Relaxed structures from a DFT study of Ta on Ir's site at the 1/2⟨110⟩ 60° dislocation in Ir (Fm-3m)

They can include metastable forms and reference structures, such as a clean host or a free molecule. Learned potentials proposed many of the starting structures, and made any amorphous part.

The defect in the dipole's cell (Ir629Ta), relaxed in PBEsol with the first 426 atoms held:
630
Lattice="41.2196 0 -0.6772 1.2199 26.5685 0.7014 0 0 8.1259" pbc="T T T"
Ir 24.336 1.26 -0.314
Ir 26.027 3.374 -0.24
Ir 32.51 5.323 -0.163
Ir 27.737 5.492 -0.171
Ir 22.82 5.698 -0.175
Ir 40.429 3.069 -0.131
Ir 37.247 5.254 -0.142
Ir 34.148 7.5 -0.118
Ir 38.822 7.468 -0.115
Ir 29.502 7.641 -0.119
Ir 24.94 7.872 -0.109
Ir 20.484 8.04 -0.073
Ir 35.735 9.694 -0.085
Ir 40.367 9.702 -0.11
Ir 31.114 9.81 -0.072
Ir 26.536 10.019 -0.053
Ir 16.011 7.983 0.024
Ir 21.998 10.23 -0.01
Ir 28.119 12.183 -0.007
Ir 23.564 12.403 0.025
Ir 17.475 10.246 0.074
Ir 19.005 12.484 0.07
Ir 25.146 14.57 0.064
Ir 15.953 14.682 0.139
Ir 20.551 14.695 0.09
Ir 22.118 16.889 0.12
Ir 12.946 10.178 0.213
Ir 14.444 12.432 0.158
Ir 11.351 14.57 0.23
Ir 23.715 19.074 0.159
Ir 11.497 7.925 0.259
Ir 9.859 12.287 0.304
Ir 23.893 25.694 0.313
Ir 8.376 9.992 0.387
Ir 5.27 12.09 0.448
Ir 6.76 14.384 0.36
Ir 2.274 7.549 0.544
Ir 6.922 7.704 0.468
Ir 3.773 9.811 0.503
Ir 2.463 0.949 0.604
Ir 3.997 3.19 0.607
Ir 0.762 5.301 0.563
Ir 5.506 5.436 0.586
Ir 0.671 11.952 0.553
Ir 7.292 1.122 0.678
Ir 8.803 3.365 0.669
Ir 10.305 5.602 0.677
Ir 12.145 1.304 0.775
Ir 17.028 1.386 0.948
Ir 13.699 3.519 0.879
Ir 21.9 1.357 1.022
Ir 18.641 3.585 1.041
Ir 23.597 3.489 1.104
Ir 15.245 5.711 1.092
Ir 34.88 5.274 1.2
Ir 39.614 5.263 1.228
Ir 30.131 5.398 1.186
Ir 25.317 5.599 1.183
Ir 20.22 5.746 1.175
Ir 36.484 7.469 1.239
Ir 41.159 7.496 1.235
Ir 31.819 7.558 1.235
Ir 27.206 7.746 1.238
Ir 18.258 8.008 1.315
Ir 22.705 7.995 1.259
Ir 33.421 9.737 1.276
Ir 38.051 9.682 1.26
Ir 28.818 9.905 1.289
Ir 24.265 10.141 1.319
Ir 19.733 10.259 1.379
Ir 25.842 12.299 1.363
Ir 21.284 12.469 1.398
Ir 22.851 14.649 1.43
Ir 5.482 23.209 1.39
Ir 6.988 25.452 1.382
Ir 13.752 7.978 1.495
Ir 15.216 10.219 1.49
Ir 16.726 12.467 1.462
Ir 13.652 14.636 1.533
Ir 18.251 14.704 1.465
Ir 24.428 16.827 1.468
Ir 15.171 16.891 1.512
Ir 19.802 16.921 1.481
Ir 12.038 19.034 1.535
Ir 16.707 19.131 1.51
Ir 21.382 19.122 1.511
Ir 8.789 21.141 1.481
Ir 13.537 21.285 1.504
Ir 18.272 21.353 1.531
Ir 10.291 23.387 1.456
Ir 15.081 23.522 1.514
Ir 11.82 25.629 1.454
Ir 12.154 12.372 1.579
Ir 9.054 14.484 1.645
Ir 10.546 16.768 1.584
Ir 7.398 18.868 1.626
Ir 23.007 21.306 1.554
Ir 24.653 23.467 1.613
Ir 19.867 23.557 1.579
Ir 16.652 25.742 1.564
Ir 21.483 25.749 1.647
Ir 9.222 7.81 1.74
Ir 10.664 10.097 1.656
Ir 7.565 12.187 1.735
Ir 5.95 16.577 1.71
Ir 6.079 9.893 1.807
Ir 4.466 14.286 1.794
Ir 1.602 3.119 1.934
Ir 3.131 5.362 1.928
Ir 4.603 7.618 1.871
Ir 1.461 9.747 1.895
Ir 2.972 12.011 1.86
Ir 4.875 1.031 1.997
Ir 6.399 3.274 1.99
Ir 7.892 5.521 1.958
Ir 9.719 1.218 2.072
Ir 11.224 3.461 2.081
Ir 14.583 1.353 2.225
Ir 19.468 1.397 2.347
Ir 16.165 3.555 2.34
Ir 12.782 5.647 2.277
Ir 24.336 1.26 2.395
Ir 21.138 3.581 2.435
Ir 26.027 3.374 2.469
Ir 32.51 5.323 2.546
Ir 27.737 5.492 2.538
Ir 17.706 5.741 2.507
Ir 22.82 5.698 2.534
Ir 40.429 3.069 2.577
Ir 37.247 5.254 2.567
Ir 34.148 7.5 2.59
Ir 38.822 7.468 2.594
Ir 29.502 7.641 2.589
Ir 24.94 7.872 2.6
Ir 20.484 8.04 2.636
Ir 35.735 9.694 2.624
Ir 40.367 9.702 2.598
Ir 31.114 9.81 2.636
Ir 16.011 7.983 2.732
Ir 26.536 10.019 2.656
Ir 21.998 10.23 2.698
Ir 28.119 12.183 2.702
Ir 23.564 12.403 2.733
Ir 4.559 25.355 2.693
Ir 17.475 10.246 2.783
Ir 19.005 12.484 2.778
Ir 25.146 14.57 2.772
Ir 15.953 14.682 2.848
Ir 20.551 14.695 2.799
Ir 17.486 16.921 2.847
Ir 22.118 16.889 2.828
Ir 6.395 21.055 2.807
Ir 11.166 21.22 2.848
Ir 7.888 23.301 2.78
Ir 12.688 23.464 2.837
Ir 9.407 25.544 2.772
Ir 12.946 10.178 2.922
Ir 14.444 12.432 2.867
Ir 11.351 14.57 2.938
Ir 12.857 16.839 2.896
Ir 9.711 18.96 2.923
Ir 14.371 19.093 2.871
Ir 19.045 19.142 2.863
Ir 23.715 19.074 2.867
Ir 15.905 21.333 2.87
Ir 20.639 21.343 2.898
Ir 17.475 23.554 2.904
Ir 14.233 25.7 2.857
Ir 11.497 7.925 2.968
Ir 9.859 12.287 3.013
Ir 8.244 16.68 2.993
Ir 22.258 23.529 2.953
Ir 23.893 25.694 3.022
Ir 19.07 25.762 2.969
Ir 8.376 9.992 3.096
Ir 6.76 14.384 3.069
Ir 5.106 18.754 3.079
Ir 6.922 7.704 3.177
Ir 3.773 9.811 3.212
Ir 5.27 12.09 3.156
Ir 2.463 0.949 3.312
Ir 3.997 3.19 3.316
Ir 0.762 5.301 3.272
Ir 5.506 5.436 3.295
Ir 2.274 7.549 3.253
Ir 0.671 11.952 3.262
Ir 7.292 1.122 3.386
Ir 8.803 3.365 3.377
Ir 10.305 5.602 3.386
Ir 12.145 1.304 3.484
Ir 13.699 3.519 3.587
Ir 17.028 1.386 3.657
Ir 21.9 1.357 3.731
Ir 18.641 3.585 3.749
Ir 23.597 3.489 3.813
Ir 15.245 5.711 3.801
Ir 34.88 5.274 3.908
Ir 39.614 5.263 3.937
Ir 30.131 5.398 3.894
Ir 25.317 5.599 3.892
Ir 20.22 5.746 3.883
Ir 36.484 7.469 3.947
Ir 41.159 7.496 3.944
Ir 31.819 7.558 3.943
Ir 27.206 7.746 3.947
Ir 18.258 8.008 4.023
Ir 22.705 7.995 3.968
Ir 33.421 9.737 3.985
Ir 38.051 9.682 3.968
Ir 28.818 9.905 3.998
Ir 24.265 10.141 4.028
Ir 19.733 10.259 4.088
Ir 25.842 12.299 4.071
Ir 21.284 12.469 4.106
Ir 22.851 14.649 4.139
Ir 5.482 23.209 4.098
Ir 6.988 25.452 4.091
Ir 13.752 7.978 4.203
Ir 15.216 10.219 4.199
Ir 16.726 12.467 4.17
Ir 13.652 14.636 4.241
Ir 18.251 14.704 4.174
Ir 24.428 16.827 4.177
Ir 15.171 16.891 4.221
Ir 19.802 16.921 4.19
Ir 12.038 19.034 4.244
Ir 16.707 19.132 4.218
Ir 21.382 19.122 4.219
Ir 8.789 21.141 4.19
Ir 13.537 21.285 4.213
Ir 18.272 21.353 4.239
Ir 10.291 23.387 4.164
Ir 15.081 23.522 4.222
Ir 11.82 25.629 4.163
Ir 12.154 12.372 4.288
Ir 10.546 16.768 4.292
Ir 7.398 18.868 4.335
Ir 23.007 21.306 4.263
Ir 24.653 23.467 4.322
Ir 19.867 23.557 4.287
Ir 16.652 25.742 4.273
Ir 9.222 7.81 4.449
Ir 10.664 10.097 4.365
Ir 7.565 12.187 4.444
Ir 9.054 14.484 4.353
Ir 5.95 16.577 4.419
Ir 21.483 25.749 4.355
Ir 6.079 9.893 4.516
Ir 4.466 14.286 4.503
Ir 1.602 3.119 4.642
Ir 3.131 5.362 4.637
Ir 4.603 7.618 4.579
Ir 1.461 9.747 4.604
Ir 2.972 12.011 4.569
Ir 4.875 1.031 4.705
Ir 6.399 3.274 4.699
Ir 7.892 5.521 4.667
Ir 9.719 1.218 4.78
Ir 11.224 3.461 4.79
Ir 14.583 1.353 4.933
Ir 16.165 3.555 5.048
Ir 12.782 5.647 4.985
Ir 24.336 1.26 5.103
Ir 19.468 1.397 5.056
Ir 21.138 3.581 5.144
Ir 26.027 3.374 5.178
Ir 27.737 5.492 5.246
Ir 17.706 5.741 5.216
Ir 22.82 5.698 5.243
Ir 40.429 3.069 5.286
Ir 32.51 5.323 5.254
Ir 37.247 5.254 5.275
Ir 34.148 7.5 5.299
Ir 38.822 7.468 5.302
Ir 29.502 7.641 5.298
Ir 24.94 7.872 5.308
Ir 20.484 8.04 5.344
Ir 35.735 9.694 5.333
Ir 40.367 9.702 5.307
Ir 31.114 9.81 5.345
Ir 16.011 7.983 5.441
Ir 26.536 10.019 5.365
Ir 21.998 10.23 5.407
Ir 28.119 12.183 5.411
Ir 23.564 12.403 5.442
Ir 4.559 25.355 5.402
Ir 17.475 10.246 5.492
Ir 19.005 12.484 5.487
Ir 25.146 14.57 5.481
Ir 20.551 14.695 5.508
Ir 22.118 16.889 5.537
Ir 6.395 21.055 5.516
Ir 7.888 23.301 5.489
Ir 12.688 23.464 5.546
Ir 9.407 25.544 5.481
Ir 12.946 10.178 5.63
Ir 14.444 12.432 5.576
Ir 11.351 14.57 5.647
Ir 15.953 14.682 5.556
Ir 12.857 16.839 5.605
Ir 17.486 16.921 5.556
Ir 9.711 18.96 5.631
Ir 14.371 19.093 5.58
Ir 19.045 19.142 5.572
Ir 23.715 19.074 5.576
Ir 11.166 21.22 5.557
Ir 15.905 21.333 5.579
Ir 20.639 21.343 5.607
Ir 17.475 23.554 5.613
Ir 14.233 25.7 5.565
Ir 11.497 7.925 5.676
Ir 9.859 12.287 5.722
Ir 8.244 16.68 5.702
Ir 22.258 23.529 5.662
Ir 23.893 25.694 5.73
Ir 19.07 25.762 5.678
Ir 8.376 9.992 5.804
Ir 6.76 14.384 5.778
Ir 5.106 18.754 5.788
Ir 6.922 7.704 5.885
Ir 3.773 9.811 5.921
Ir 5.27 12.09 5.865
Ir 2.463 0.949 6.021
Ir 3.997 3.19 6.024
Ir 0.762 5.301 5.981
Ir 5.506 5.436 6.003
Ir 2.274 7.549 5.961
Ir 0.671 11.952 5.971
Ir 7.292 1.122 6.095
Ir 8.803 3.365 6.086
Ir 10.305 5.602 6.094
Ir 12.145 1.304 6.192
Ir 13.699 3.519 6.296
Ir 17.028 1.386 6.366
Ir 21.9 1.357 6.439
Ir 23.597 3.489 6.521
Ir 18.641 3.585 6.458
Ir 15.245 5.711 6.509
Ir 34.88 5.274 6.617
Ir 39.614 5.263 6.645
Ir 30.131 5.398 6.603
Ir 25.317 5.599 6.6
Ir 20.22 5.746 6.592
Ir 36.484 7.469 6.656
Ir 41.159 7.496 6.652
Ir 31.819 7.558 6.652
Ir 27.206 7.746 6.655
Ir 18.258 8.008 6.732
Ir 22.705 7.995 6.677
Ir 33.421 9.737 6.694
Ir 38.051 9.682 6.677
Ir 28.818 9.905 6.707
Ir 24.265 10.141 6.737
Ir 19.733 10.259 6.796
Ir 25.842 12.299 6.78
Ir 21.284 12.469 6.815
Ir 22.851 14.649 6.848
Ir 5.482 23.209 6.807
Ir 6.988 25.452 6.799
Ir 13.752 7.978 6.912
Ir 15.216 10.219 6.908
Ir 16.726 12.467 6.879
Ir 18.251 14.704 6.882
Ir 24.428 16.827 6.886
Ir 15.171 16.891 6.929
Ir 19.802 16.921 6.899
Ir 16.707 19.132 6.927
Ir 21.382 19.122 6.928
Ir 8.789 21.141 6.899
Ir 13.537 21.285 6.922
Ir 18.272 21.353 6.948
Ir 10.291 23.387 6.873
Ir 15.081 23.522 6.931
Ir 11.82 25.629 6.871
Ir 12.154 12.372 6.997
Ir 13.652 14.636 6.95
Ir 10.546 16.768 7.001
Ir 7.398 18.868 7.043
Ir 12.038 19.034 6.952
Ir 23.007 21.306 6.971
Ir 24.653 23.467 7.03
Ir 19.867 23.557 6.996
Ir 16.652 25.742 6.982
Ir 10.664 10.097 7.074
Ir 9.054 14.484 7.062
Ir 5.95 16.577 7.128
Ir 21.483 25.749 7.064
Ir 9.222 7.81 7.158
Ir 6.079 9.893 7.224
Ir 7.565 12.187 7.153
Ir 4.466 14.286 7.211
Ir 3.131 5.362 7.346
Ir 4.603 7.618 7.288
Ir 1.461 9.747 7.313
Ir 2.972 12.011 7.277
Ir 4.875 1.031 7.414
Ir 1.602 3.119 7.351
Ir 6.399 3.274 7.407
Ir 7.892 5.521 7.376
Ir 9.719 1.218 7.489
Ir 11.224 3.461 7.498
Ir 14.583 1.353 7.642
Ir 12.782 5.647 7.694
Ir 19.468 1.397 7.765
Ir 16.165 3.555 7.757
Ir 21.138 3.581 7.852
Ir 17.706 5.741 7.925
Ir 4.559 25.355 8.11
Ir 6.395 21.055 8.225
Ir 7.888 23.301 8.198
Ir 9.407 25.544 8.19
Ir 12.857 16.839 8.313
Ir 17.486 16.921 8.265
Ir 9.711 18.96 8.34
Ir 14.371 19.093 8.289
Ir 19.045 19.142 8.28
Ir 11.166 21.22 8.266
Ir 15.905 21.333 8.287
Ir 20.639 21.343 8.316
Ir 12.688 23.464 8.254
Ir 17.475 23.554 8.321
Ir 14.233 25.7 8.274
Ir 8.244 16.68 8.411
Ir 22.258 23.529 8.371
Ir 19.07 25.762 8.387
Ir 5.106 18.754 8.497
Ir 34.022 0.871 -0.26
Ir 29.192 1.039 -0.291
Ir 38.851 0.856 -0.187
Ir 35.644 3.057 -0.191
Ir 30.855 3.171 -0.223
Ir 37.293 11.899 -0.064
Ir 38.823 14.134 -0.054
Ir 40.335 16.381 -0.076
Ir 41.8 18.626 -0.058
Ir 32.692 11.982 -0.033
Ir 34.264 14.155 0.002
Ir 29.707 14.349 0.036
Ir 35.821 16.353 0.027
Ir 31.285 16.506 0.08
Ir 26.728 16.741 0.108
Ir 37.282 18.642 0.103
Ir 32.878 18.66 0.143
Ir 28.343 18.903 0.158
Ta 35.232 20.815 0.212
Ir 30.19 21.05 0.212
Ir 25.38 21.24 0.207
Ir 40.238 20.884 0.277
Ir 36.819 23.004 0.334
Ir 31.913 23.156 0.285
Ir 27.055 23.379 0.269
Ir 28.732 25.498 0.339
Ir 3.664 16.477 0.444
Ir 38.503 25.24 0.438
Ir 33.603 25.277 0.368
Ir 2.172 14.21 0.515
Ir 41.78 23.071 0.477
Ir 36.431 0.847 1.125
Ir 31.61 0.944 1.074
Ir 26.766 1.15 1.052
Ir 33.253 3.098 1.144
Ir 28.448 3.265 1.123
Ir 38.035 3.05 1.189
Ir 34.991 11.922 1.308
Ir 39.59 11.914 1.265
Ir 30.399 12.07 1.334
Ir 36.547 14.118 1.329
Ir 41.103 14.161 1.253
Ir 38.075 16.365 1.334
Ir 3.973 20.987 1.338
Ir 2.131 25.28 1.273
Ir 31.982 14.231 1.374
Ir 27.43 14.466 1.406
Ir 33.551 16.388 1.41
Ir 39.538 18.623 1.399
Ir 29.014 16.633 1.451
Ir 35.071 18.53 1.512
Ir 30.622 18.788 1.507
Ir 26.037 19 1.513
Ir 32.644 20.941 1.571
Ir 37.781 20.868 1.598
Ir 27.768 21.153 1.562
Ir 29.476 23.273 1.629
Ir 34.351 23.037 1.655
Ir 39.321 23.037 1.746
Ir 36.03 25.217 1.745
Ir 31.166 25.383 1.705
Ir 26.308 25.605 1.682
Ir 2.837 18.654 1.849
Ir 0.052 0.89 1.907
Ir 1.384 16.41 1.883
Ir 40.915 25.242 1.856
Ir 34.023 0.876 2.448
Ir 29.188 1.042 2.416
Ir 1.496 20.938 2.44
Ir 38.85 0.856 2.523
Ir 35.644 3.058 2.517
Ir 30.856 3.167 2.488
Ir 37.293 11.899 2.645
Ir 40.337 16.381 2.631
Ir 41.803 18.622 2.645
Ir 32.691 11.979 2.676
Ir 34.262 14.147 2.711
Ir 38.824 14.135 2.653
Ir 29.708 14.35 2.744
Ir 35.829 16.31 2.742
Ir 3.052 23.12 2.665
Ir 31.286 16.508 2.789
Ir 26.726 16.74 2.816
Ir 37.299 18.584 2.803
Ir 32.857 18.646 2.851
Ir 28.339 18.902 2.864
Ir 35.25 20.855 2.892
Ir 30.143 21.048 2.93
Ir 25.382 21.24 2.916
Ir 40.287 20.886 2.999
Ir 36.833 23.012 3.045
Ir 31.905 23.152 2.995
Ir 27.055 23.381 2.977
Ir 28.733 25.498 3.046
Ir 38.466 25.212 3.14
Ir 33.587 25.298 3.09
Ir 2.171 14.21 3.224
Ir 3.663 16.477 3.153
Ir 41.801 23.08 3.189
Ir 36.432 0.846 3.832
Ir 31.61 0.94 3.786
Ir 26.766 1.15 3.761
Ir 28.446 3.265 3.831
Ir 38.034 3.049 3.897
Ir 33.252 3.099 3.853
Ir 34.991 11.92 4.017
Ir 39.591 11.917 3.974
Ir 30.4 12.072 4.043
Ir 36.548 14.114 4.042
Ir 41.103 14.161 3.962
Ir 38.086 16.359 4.046
Ir 3.969 20.986 4.048
Ir 2.138 25.284 3.982
Ir 31.983 14.234 4.083
Ir 27.43 14.466 4.114
Ir 33.555 16.396 4.12
Ir 39.546 18.624 4.107
Ir 29.013 16.632 4.16
Ir 35.081 18.567 4.19
Ir 30.616 18.788 4.217
Ir 26.035 18.999 4.222
Ir 32.627 20.932 4.279
Ir 37.798 20.859 4.294
Ir 27.761 21.153 4.274
Ir 29.469 23.278 4.34
Ir 34.341 23.039 4.364
Ir 31.157 25.386 4.413
Ir 26.309 25.605 4.391
Ir 39.329 23.041 4.456
Ir 36.025 25.216 4.453
Ir 0.051 0.889 4.615
Ir 1.384 16.409 4.592
Ir 2.838 18.652 4.558
Ir 40.916 25.243 4.562
Ir 29.188 1.042 5.128
Ir 34.023 0.874 5.159
Ir 38.851 0.857 5.23
Ir 35.644 3.058 5.226
Ir 30.856 3.168 5.193
Ir 1.497 20.938 5.152
Ir 40.338 16.38 5.342
Ir 37.293 11.899 5.352
Ir 32.691 11.979 5.384
Ir 34.262 14.149 5.42
Ir 38.824 14.133 5.364
Ir 35.829 16.323 5.43
Ir 41.804 18.619 5.358
Ir 3.051 23.122 5.374
Ir 29.708 14.35 5.454
Ir 31.285 16.508 5.499
Ir 26.726 16.74 5.525
Ir 37.299 18.589 5.512
Ir 32.857 18.645 5.56
Ir 28.339 18.903 5.577
Ir 30.143 21.046 5.62
Ir 25.382 21.24 5.623
Ir 35.254 20.87 5.664
Ir 40.285 20.883 5.689
Ir 31.903 23.151 5.7
Ir 27.055 23.381 5.687
Ir 36.839 23.022 5.754
Ir 33.582 25.299 5.776
Ir 28.733 25.498 5.757
Ir 2.171 14.211 5.933
Ir 3.663 16.476 5.861
Ir 41.794 23.081 5.897
Ir 38.468 25.216 5.851
Ir 36.431 0.847 6.539
Ir 31.61 0.943 6.497
Ir 26.766 1.15 6.47
Ir 28.448 3.265 6.54
Ir 38.036 3.05 6.606
Ir 33.253 3.098 6.562
Ir 34.991 11.922 6.726
Ir 39.59 11.913 6.683
Ir 41.102 14.162 6.671
Ir 2.137 25.283 6.691
Ir 30.399 12.07 6.75
Ir 36.546 14.118 6.752
Ir 31.981 14.232 6.792
Ir 27.43 14.467 6.823
Ir 33.552 16.39 6.83
Ir 38.077 16.363 6.755
Ir 39.537 18.633 6.821
Ir 3.967 20.987 6.754
Ir 29.014 16.633 6.869
Ir 35.076 18.532 6.857
Ir 30.624 18.791 6.927
Ir 26.036 19 6.931
Ir 32.641 20.943 6.985
Ir 37.781 20.878 6.994
Ir 27.766 21.153 6.985
Ir 29.474 23.273 7.049
Ir 34.358 23.041 7.084
Ir 31.164 25.383 7.122
Ir 26.309 25.605 7.1
Ir 39.323 23.045 7.165
Ir 36.032 25.219 7.163
Ir 0.053 0.891 7.323
Ir 1.384 16.41 7.303
Ir 2.837 18.653 7.268
Ir 40.919 25.244 7.269
Ir 1.487 20.938 7.857
Ir 3.046 23.119 8.083
